Relaxed point defects in YHoLi2Te4 (P-3m1)

Each is one defect in a periodic cell, named by the atoms that it adds and removes. Nearby atoms may have rearranged, and its site needn't be the most stable one. Unless it was free, the lattice is the bulk crystal's, which may come from another functional.

One interstitial Li atom (Ho16Li33Te64Y16, charge +1), relaxed in r2SCAN+rVV10:
129
Lattice="0 0 14.2073 17.0825 0 0 8.5413 14.7939 0" pbc="T T T"
Y 10.677 3.7 0.01
Y 8.542 7.398 0.01
Y 12.813 7.398 0.009
Y 19.218 11.096 0.005
Te 4.307 2.488 1.843
Te 8.538 2.468 1.838
Te 12.816 2.467 1.839
Te 17.048 2.486 1.844
Te 6.405 6.162 1.838
Te 10.678 6.166 1.845
Te 14.95 6.161 1.837
Te 19.22 6.192 1.825
Te 8.544 9.868 1.838
Te 12.811 9.868 1.838
Te 17.084 9.865 1.839
Te 21.352 9.864 1.839
Te 10.677 13.523 1.844
Te 14.972 13.548 1.825
Te 19.22 13.561 1.84
Te 23.466 13.551 1.825
Li 2.136 1.234 2.659
Li 8.549 0.011 3.579
Li 12.791 0 3.575
Li 6.448 3.725 3.593
Li 10.677 3.7 3.576
Li 14.906 3.721 3.592
Li 19.224 4.022 3.649
Li 4.282 7.417 3.574
Li 8.543 7.398 3.575
Li 12.812 7.398 3.575
Li 17.072 7.397 3.578
Li 10.68 11.049 3.592
Li 6.414 11.086 3.579
Li 14.959 11.078 3.574
Li 19.219 11.096 3.573
Li 25.34 14.633 3.649
Li 13.094 14.633 3.65
Te 2.136 1.233 5.332
Te 6.421 1.24 5.315
Te 10.676 1.234 5.307
Te 14.933 1.238 5.317
Te 4.284 4.941 5.315
Te 8.545 4.933 5.31
Te 12.809 4.933 5.309
Te 17.071 4.94 5.314
Te 6.409 8.63 5.307
Te 10.677 8.626 5.31
Te 14.947 8.628 5.307
Te 19.219 8.629 5.301
Te 8.54 12.314 5.314
Te 12.814 12.314 5.316
Te 17.082 12.329 5.303
Te 21.355 12.329 5.303
Ho 6.417 3.707 7.124
Ho 10.677 3.7 7.117
Ho 14.937 3.705 7.124
Ho 19.22 3.726 7.131
Ho 8.544 7.398 7.117
Ho 12.813 7.397 7.117
Ho 17.086 7.413 7.118
Ho 21.354 7.413 7.118
Ho 10.679 11.084 7.123
Ho 14.961 11.09 7.119
Ho 19.219 11.096 7.109
Ho 23.477 11.09 7.119
Ho 12.836 14.782 7.131
Ho 17.096 14.785 7.119
Ho 21.341 14.787 7.12
Ho 25.603 14.783 7.131
Te 4.269 2.465 8.916
Te 8.542 2.464 8.922
Te 12.813 2.464 8.923
Te 17.086 2.466 8.916
Te 6.405 6.17 8.922
Te 10.679 6.166 8.92
Te 14.954 6.167 8.922
Te 19.22 6.172 8.927
Te 8.541 9.867 8.922
Te 12.816 9.866 8.922
Te 17.089 9.867 8.925
Te 21.351 9.868 8.925
Te 10.677 13.566 8.916
Te 14.954 13.56 8.927
Te 19.219 13.557 8.926
Te 23.485 13.56 8.926
Li 0 0.002 10.648
Li 4.27 0.001 10.649
Li 2.137 3.699 10.648
Li 6.41 3.703 10.642
Li 10.677 3.699 10.642
Li 14.943 3.701 10.642
Li 8.542 7.398 10.642
Li 12.813 7.398 10.642
Li 10.679 11.092 10.642
Li 14.956 11.094 10.65
Li 17.085 7.405 10.651
Li 21.353 7.406 10.65
Li 19.219 11.096 10.656
Li 23.483 11.094 10.651
Li 17.088 14.791 10.651
Li 21.347 14.789 10.65
Te 2.134 1.233 12.41
Te 6.408 1.235 12.38
Te 10.676 1.242 12.371
Te 14.945 1.236 12.38
Te 4.272 4.931 12.379
Te 8.55 4.937 12.37
Te 12.803 4.937 12.371
Te 17.079 4.932 12.379
Te 6.413 8.625 12.371
Te 10.677 8.62 12.371
Te 14.94 8.626 12.37
Te 19.219 8.63 12.378
Te 8.542 12.325 12.379
Te 12.81 12.327 12.379
Te 17.083 12.328 12.378
Te 21.353 12.329 12.379
Y 8.562 0.003 14.205
Y 12.791 0.004 14.204
Y 6.44 3.718 14.189
Y 14.915 3.718 14.19
Y 19.216 3.73 14.194
Y 4.285 7.413 14.204
Y 17.071 7.414 14.204
Y 6.398 11.077 14.205
Y 10.677 11.057 14.188
Y 14.954 11.077 14.203
Y 12.84 14.779 14.194
Y 25.597 14.777 14.192

One Li vacancy (Ho16Li31Te64Y16, charge -1), relaxed in r2SCAN+rVV10:
127
Lattice="0 0 14.2073 17.0825 0 0 8.5413 14.7939 0" pbc="T T T"
Y 14.966 3.691 0.007
Y 19.2 3.692 0.007
Y 12.813 7.397 0.002
Y 17.082 7.394 0.004
Y 21.352 7.398 0.003
Y 10.679 11.115 0.005
Y 14.945 11.096 0.004
Y 19.219 11.096 0.004
Y 23.485 11.115 0.006
Y 12.798 14.78 0.006
Y 17.082 14.791 0.002
Y 21.367 14.781 0.006
Y 0.001 0.001 0.093
Te 4.273 2.466 1.83
Te 8.54 2.467 1.831
Te 12.808 2.467 1.83
Te 17.083 2.496 1.834
Te 6.408 6.162 1.831
Te 10.673 6.162 1.831
Te 14.945 6.166 1.838
Te 19.219 6.167 1.838
Te 8.541 9.858 1.829
Te 12.813 9.86 1.837
Te 17.082 9.863 1.836
Te 21.351 9.861 1.838
Te 10.703 13.545 1.834
Te 23.463 13.546 1.834
Te 14.949 13.56 1.837
Te 19.214 13.56 1.838
Li 8.54 0 3.563
Li 2.119 3.671 3.563
Li 6.4 3.695 3.56
Li 10.681 3.695 3.561
Li 14.967 3.659 3.566
Li 4.272 7.398 3.563
Li 8.541 7.403 3.56
Li 12.811 7.395 3.563
Li 17.082 7.391 3.566
Li 10.66 11.125 3.562
Li 14.942 11.097 3.566
Li 19.222 11.098 3.566
Li 23.508 11.134 3.563
Li 12.77 14.789 3.561
Li 21.388 14.79 3.565
Te 2.161 1.248 5.3
Te 6.407 1.232 5.294
Te 10.674 1.232 5.295
Te 14.92 1.248 5.301
Te 4.271 4.933 5.295
Te 8.541 4.931 5.297
Te 12.811 4.933 5.295
Te 17.082 4.936 5.304
Te 6.404 8.627 5.295
Te 10.678 8.627 5.296
Te 14.948 8.63 5.3
Te 19.217 8.63 5.3
Te 8.541 12.297 5.301
Te 12.815 12.325 5.303
Te 17.082 12.327 5.301
Te 21.349 12.325 5.304
Ho 0 0 7.011
Ho 4.255 0.013 7.101
Ho 8.54 0.001 7.105
Ho 12.825 0.013 7.101
Ho 2.138 3.678 7.101
Ho 6.403 3.696 7.104
Ho 10.679 3.696 7.104
Ho 14.944 3.679 7.102
Ho 4.271 7.396 7.105
Ho 8.54 7.4 7.104
Ho 12.811 7.396 7.105
Ho 17.082 7.391 7.109
Ho 6.424 11.101 7.101
Ho 10.658 11.101 7.101
Ho 14.941 11.098 7.109
Ho 19.222 11.098 7.109
Te 4.279 2.47 8.927
Te 8.541 2.467 8.914
Te 12.802 2.47 8.927
Te 17.082 2.45 8.898
Te 6.406 6.163 8.914
Te 10.675 6.163 8.913
Te 14.945 6.162 8.913
Te 19.219 6.162 8.913
Te 8.541 9.852 8.927
Te 12.808 9.861 8.913
Te 17.082 9.862 8.914
Te 21.356 9.862 8.913
Te 10.663 13.569 8.896
Te 14.945 13.564 8.913
Te 19.218 13.564 8.913
Te 23.501 13.569 8.896
Li 0 0 10.646
Li 4.252 -0.001 10.647
Li 12.829 -0.001 10.648
Li 2.126 3.683 10.648
Li 6.403 3.697 10.65
Li 10.679 3.696 10.65
Li 14.957 3.682 10.648
Li 4.27 7.398 10.648
Li 8.541 7.399 10.65
Li 12.812 7.396 10.648
Li 17.082 7.394 10.646
Li 6.415 11.112 10.648
Li 10.668 11.111 10.647
Li 14.945 11.095 10.646
Li 19.218 11.095 10.646
Li 17.081 14.792 10.648
Te 2.122 1.225 12.392
Te 6.405 1.228 12.376
Te 10.677 1.227 12.376
Te 14.96 1.225 12.391
Te 4.266 4.933 12.377
Te 8.541 4.93 12.374
Te 12.817 4.932 12.376
Te 17.083 4.943 12.362
Te 6.402 8.633 12.376
Te 10.681 8.633 12.376
Te 14.949 8.63 12.377
Te 19.215 8.631 12.377
Te 8.541 12.343 12.39
Te 12.824 12.321 12.36
Te 17.082 12.325 12.376
Te 21.341 12.321 12.361
Y 6.399 3.694 14.205
Y 10.682 3.694 14.205
Y 8.541 7.403 14.204

Li in place of one Ho atom (Ho15Li33Te64Y16, charge -2), relaxed in r2SCAN+rVV10:
128
Lattice="0 0 14.2073 17.0825 0 0 8.5413 14.7939 0" pbc="T T T"
Y -0.001 -0.001 0.001
Y 4.271 -0.001 0.001
Y 8.54 -0.001 0
Y 12.809 -0.001 0
Y 2.136 3.699 0.001
Y 14.946 3.699 0.001
Y 4.269 7.397 0
Y 12.811 7.396 0.001
Y 17.082 7.392 0.013
Y 6.403 11.093 0
Y 10.677 11.093 0
Y 14.941 11.098 0.013
Y 19.223 11.098 0.013
Te 4.281 2.472 1.821
Te 8.541 2.471 1.823
Te 12.801 2.471 1.821
Te 17.082 2.473 1.821
Te 6.408 6.162 1.823
Te 10.672 6.162 1.824
Te 14.944 6.162 1.836
Te 19.222 6.164 1.836
Te 8.541 9.851 1.821
Te 12.809 9.86 1.836
Te 17.082 9.863 1.843
Te 21.356 9.859 1.835
Te 10.681 13.557 1.821
Te 14.948 13.565 1.836
Te 19.217 13.565 1.835
Te 23.484 13.559 1.822
Li 8.541 0.013 3.583
Li 4.209 0.051 3.61
Li 12.872 0.052 3.611
Li 2.148 3.621 3.609
Li 14.932 3.62 3.61
Li 6.392 3.69 3.581
Li 10.689 3.69 3.581
Li 4.282 7.39 3.583
Li 8.54 7.412 3.581
Li 12.801 7.39 3.582
Li 17.082 7.384 3.579
Li 6.48 11.12 3.61
Li 10.601 11.12 3.61
Li 14.935 11.101 3.579
Li 19.229 11.102 3.579
Li 8.541 14.791 3.8
Te 2.141 1.238 5.293
Te 6.406 1.229 5.304
Te 10.674 1.229 5.306
Te 14.94 1.238 5.294
Te 4.268 4.934 5.304
Te 8.541 4.93 5.301
Te 12.812 4.934 5.305
Te 17.081 4.935 5.289
Te 6.401 8.627 5.306
Te 10.679 8.626 5.304
Te 14.948 8.63 5.294
Te 19.215 8.629 5.294
Te 8.54 12.315 5.292
Te 12.814 12.324 5.288
Te 17.081 12.324 5.293
Te 21.35 12.326 5.289
Li -0.001 0.002 7.106
Ho 4.19 -0.001 7.104
Ho 8.54 -0.001 7.103
Ho 12.891 0.001 7.104
Ho 2.097 3.631 7.104
Ho 14.984 3.633 7.104
Ho 6.395 3.692 7.098
Ho 10.686 3.693 7.099
Ho 4.27 7.396 7.103
Ho 8.541 7.407 7.099
Ho 12.811 7.397 7.103
Ho 17.081 7.386 7.108
Ho 14.936 11.1 7.108
Ho 19.227 11.1 7.109
Ho 6.444 11.161 7.104
Ho 10.637 11.16 7.104
Te 4.274 2.467 8.92
Te 8.542 2.468 8.914
Te 12.808 2.469 8.92
Te 17.081 2.478 8.914
Te 6.408 6.164 8.914
Te 10.675 6.164 8.913
Te 14.943 6.166 8.903
Te 19.22 6.166 8.902
Te 8.541 9.858 8.92
Te 12.81 9.86 8.903
Te 17.082 9.863 8.907
Te 21.354 9.859 8.903
Te 10.684 13.555 8.914
Te 14.948 13.563 8.903
Te 19.216 13.564 8.903
Te 23.482 13.555 8.914
Li -0.001 0.001 10.408
Li 6.393 3.691 10.628
Li 10.688 3.692 10.629
Li 15.021 3.672 10.599
Li 19.142 3.672 10.597
Li 8.54 7.41 10.629
Li 12.822 7.403 10.625
Li 17.082 7.381 10.627
Li 21.34 7.402 10.625
Li 14.933 11.103 10.627
Li 19.231 11.104 10.626
Li 10.69 11.173 10.598
Li 23.474 11.171 10.599
Li 12.75 14.741 10.597
Li 21.412 14.742 10.597
Li 17.081 14.779 10.625
Te 2.138 1.233 12.386
Te 6.405 1.228 12.373
Te 10.675 1.229 12.372
Te 14.941 1.233 12.387
Te 4.267 4.933 12.373
Te 8.54 4.93 12.365
Te 12.813 4.933 12.373
Te 17.082 4.943 12.388
Te 6.401 8.629 12.373
Te 10.679 8.63 12.372
Te 14.95 8.632 12.384
Te 19.212 8.632 12.384
Te 8.54 12.321 12.387
Te 12.821 12.321 12.388
Te 17.082 12.321 12.385
Te 21.342 12.322 12.387
Y 6.401 3.695 14.194
Y 10.68 3.696 14.195
Y 8.54 7.401 14.195

Li in place of one Y atom (Ho16Li33Te64Y15, charge -2), relaxed in r2SCAN+rVV10:
128
Lattice="0 0 14.2073 17.0825 0 0 8.5413 14.7939 0" pbc="T T T"
Y 4.194 0.002 0.001
Y 8.54 0 0.001
Y 12.885 0.002 0.001
Li 17.081 0.001 0.001
Y 2.099 3.632 0
Y 14.98 3.634 0.001
Y 4.27 7.397 0.001
Y 12.811 7.397 0
Y 17.081 7.386 0.006
Y 14.935 11.101 0.005
Y 19.226 11.102 0.007
Y 6.443 11.158 0.002
Y 10.637 11.157 0.001
Te 4.272 2.467 1.841
Te 8.541 2.468 1.83
Te 12.807 2.468 1.841
Te 17.08 2.472 1.831
Te 6.407 6.162 1.83
Te 10.674 6.162 1.83
Te 14.942 6.164 1.824
Te 19.221 6.164 1.824
Te 8.54 9.858 1.84
Te 12.808 9.86 1.825
Te 17.081 9.863 1.828
Te 21.355 9.86 1.824
Te 10.68 13.557 1.831
Te 14.948 13.565 1.824
Te 19.215 13.565 1.825
Te 23.484 13.557 1.83
Li -0.002 0 3.321
Li 6.392 3.691 3.542
Li 10.686 3.691 3.543
Li 15.022 3.668 3.51
Li 19.138 3.667 3.509
Li 8.539 7.409 3.543
Li 12.82 7.402 3.539
Li 17.081 7.38 3.54
Li 21.34 7.402 3.538
Li 14.931 11.104 3.54
Li 19.23 11.103 3.541
Li 10.687 11.176 3.51
Li 23.475 11.176 3.51
Li 12.744 14.741 3.509
Li 21.416 14.742 3.51
Li 17.08 14.78 3.538
Te 2.135 1.233 5.306
Te 6.404 1.227 5.291
Te 10.674 1.227 5.291
Te 14.942 1.234 5.307
Te 4.264 4.933 5.29
Te 8.539 4.929 5.285
Te 12.813 4.933 5.29
Te 17.08 4.941 5.307
Te 6.399 8.63 5.29
Te 10.678 8.63 5.29
Te 14.949 8.63 5.301
Te 19.211 8.631 5.303
Te 8.539 12.323 5.306
Te 12.818 12.322 5.307
Te 17.08 12.321 5.304
Te 21.342 12.322 5.307
Ho -0.002 -0.001 7.104
Ho 4.269 -0.001 7.104
Ho 8.54 0 7.105
Ho 6.402 3.697 7.092
Ho 10.676 3.697 7.092
Ho 14.945 3.699 7.104
Ho 19.216 3.699 7.104
Ho 4.269 7.396 7.105
Ho 8.539 7.398 7.091
Ho 12.81 7.396 7.104
Ho 17.08 7.393 7.118
Ho 10.675 11.094 7.104
Ho 14.941 11.096 7.117
Ho 19.219 11.097 7.118
Ho 23.485 11.095 7.104
Ho 21.351 14.792 7.104
Te 4.278 2.471 8.902
Te 8.54 2.471 8.908
Te 12.801 2.471 8.901
Te 17.081 2.471 8.902
Te 6.409 6.162 8.909
Te 10.67 6.162 8.907
Te 14.941 6.163 8.919
Te 19.221 6.163 8.919
Te 8.538 9.853 8.901
Te 12.806 9.859 8.918
Te 17.081 9.863 8.923
Te 21.356 9.861 8.918
Te 10.679 13.559 8.902
Te 14.946 13.567 8.918
Te 19.216 13.566 8.918
Te 23.485 13.56 8.903
Li 8.54 0.012 10.671
Li 4.204 0.051 10.699
Li 12.875 0.052 10.7
Li 2.145 3.617 10.699
Li 14.933 3.617 10.699
Li 6.39 3.689 10.669
Li 10.689 3.689 10.669
Li 4.28 7.392 10.67
Li 8.539 7.413 10.669
Li 12.8 7.391 10.67
Li 17.08 7.384 10.666
Li 6.481 11.126 10.7
Li 10.597 11.125 10.699
Li 14.934 11.102 10.666
Li 19.228 11.102 10.667
Li -0.002 -0.001 10.887
Te 2.137 1.235 12.377
Te 6.406 1.227 12.383
Te 10.672 1.228 12.385
Te 14.942 1.235 12.377
Te 4.266 4.935 12.383
Te 8.539 4.93 12.384
Te 12.812 4.935 12.384
Te 17.081 4.936 12.372
Te 6.399 8.629 12.385
Te 10.68 8.628 12.384
Te 14.947 8.63 12.377
Te 19.215 8.63 12.377
Te 8.54 12.322 12.376
Te 12.812 12.325 12.37
Te 17.081 12.327 12.377
Te 21.347 12.326 12.372
Y 6.388 3.688 14.203
Y 10.69 3.69 14.203
Y 8.54 7.413 14.204
